Relaxed crystal structures

VI2 (P-3m1), relaxed in r2SCAN:
{"group": "P-3m1", "cell": {"a": 4.078, "c": 7.096}, "sites": [["V", "1a", 0, 0, 0], ["I", "2d", "1/3", "2/3", 0.2284]]}

MnVTe2 (P-3m1), relaxed in r2SCAN:
{"group": "P-3m1", "cell": {"a": 4.176, "c": 6.286}, "sites": [["V", "1a", 0, 0, 0], ["Mn", "1b", 0, 0, 0.5], ["Te", "2d", "1/3", "2/3", 0.2424]]}

MnV2Te3 (P-3m1), relaxed in r2SCAN:
{"group": "P-3m1", "cell": {"a": 4.113, "c": 9.861}, "sites": [["Mn", "1a", 0, 0, 0], ["V", "2d", "1/3", "2/3", 0.6588], ["Te", "2d", "1/3", "2/3", 0.1726], ["Te", "1b", 0, 0, 0.5]]}

Li3Cr3V2S8 (P-3m1), relaxed in r2SCAN:
{"group": "P-3m1", "cell": {"a": 6.982, "c": 5.88}, "sites": [["V", "1a", 0, 0, 0], ["V", "1b", 0, 0, 0.5], ["Cr", "3e", 0.5, 0, 0], ["Li", "3f", 0.5, 0, 0.5], ["S", "6i", 0.1684, 0.8316, 0.2396], ["S", "2d", "1/3", "2/3", 0.782]]}

Mg3Mn3V2S8 (P-3m1), relaxed in r2SCAN:
{"group": "P-3m1", "cell": {"a": 7.241, "c": 6.046}, "sites": [["V", "1a", 0, 0, 0], ["V", "1b", 0, 0, 0.5], ["Mn", "3e", 0.5, 0, 0], ["Mg", "3f", 0.5, 0, 0.5], ["S", "6i", 0.1639, 0.8361, 0.2496], ["S", "2d", "1/3", "2/3", 0.7496]]}

Mg3Cr3V2S8 (C2), relaxed in r2SCAN:
{"group": "C2", "cell": {"a": 12.305, "b": 7.287, "c": 6.023, "beta": 92.91}, "sites": [["Mg", "2a", 0, 0, 0], ["Mg", "4c", 0.2488, 0.2534, 0.0015], ["Cr", "2b", 0, 0.9936, 0.5], ["Cr", "4c", 0.2478, 0.2652, 0.5024], ["V", "2a", 0, 0.5016, 0], ["V", "2b", 0, 0.4991, 0.5], ["S", "4c", 0.0834, 0.2562, 0.2556], ["S", "4c", 0.0857, 0.7455, 0.2574], ["S", "4c", 0.1632, 0.0032, 0.742], ["S", "4c", 0.1638, 0.5043, 0.7609]]}

Cr3V2S6Cl2 (P-3m1), relaxed in r2SCAN:
{"group": "P-3m1", "cell": {"a": 6.876, "c": 5.71}, "sites": [["V", "1a", 0, 0, 0], ["V", "1b", 0, 0, 0.5], ["Cr", "3e", 0.5, 0, 0], ["S", "6i", 0.169, 0.831, 0.2431], ["Cl", "2d", "1/3", "2/3", 0.7703]]}
